Relaxed surfaces of Cu2WS4 (P-42m)

Miller indices refer to the conventional cell with roughly a = 5.4 Å, c = 5.5 Å. A slab's termination, or an adsorbate's site, needn't be the most stable one. Unless it was free, the lattice is the bulk crystal's, which may come from another functional.

A (001) slab (8 Cu, 16 S and 4 W atoms), relaxed in r2SCAN+rVV10 with the first 10 atoms held:
28
Lattice="5.3838 0 0 0 5.3838 0 0 0 32.8825" pbc="T T F"
W 0 0 13.848
Cu 2.692 0 13.848
Cu 0 2.692 13.848
S 1.289 1.289 15.138
S 4.095 4.095 15.138
S 4.095 1.289 17.745
S 1.289 4.095 17.745
W 0 0 19.035
Cu 2.692 0 19.035
Cu 0 2.692 19.035
S 4.095 1.288 7.349
S 1.288 4.095 7.349
W 0 0 8.637
Cu 2.692 0 8.646
Cu 0 2.692 8.646
S 1.286 1.286 9.935
S 4.098 4.098 9.935
S 4.095 1.288 12.556
S 1.288 4.095 12.556
S 1.288 1.288 20.326
S 4.095 4.095 20.326
S 4.098 1.286 22.948
S 1.286 4.098 22.948
W 0 0 24.245
Cu 2.692 0 24.237
Cu 0 2.692 24.237
S 1.288 1.288 25.534
S 4.095 4.095 25.534
